Relaxed structures from a DFT study of gaseous BH3(OH2); name: aquatrihydridoboron

They can include metastable forms and fragments. An ion may have rearranged or come apart. Learned potentials proposed many of the starting structures.

The neutral form of BH3(OH2) (1 B, 5 H and 1 O atoms, singlet), relaxed in ωB97X-D3(BJ):
7
pbc="F F F"
B -0.493 -0.3 0.449
H -0.584 -1.29 -0.242
H -1.453 0.427 0.446
H 0.055 -0.455 1.511
O 0.663 0.655 -0.396
H 0.333 0.817 -1.288
H 1.478 0.147 -0.48

The cation of BH3(OH2) (1 B, 5 H and 1 O atoms, charge +1, doublet), relaxed in ωB97X-D3(BJ):
7
pbc="F F F"
B -0.485 -0.122 0.331
H -0.399 -1.385 0.46
H -1.509 0.457 0.306
H 0.043 -0.559 1.404
O 0.546 0.399 -0.61
H 0.359 1.166 -1.176
H 1.444 0.044 -0.715

The anion of BH3(OH2) (1 B, 5 H and 1 O atoms, charge -1, doublet), relaxed in ωB97X-D3(BJ):
7
pbc="F F F"
B -0.823 -0.769 0.515
H -0.306 -1.848 0.319
H -1.356 -0.182 -0.407
H -0.917 -0.326 1.64
O 1.176 1.316 -0.996
H 0.399 0.779 -0.724
H 1.826 1.029 -0.347
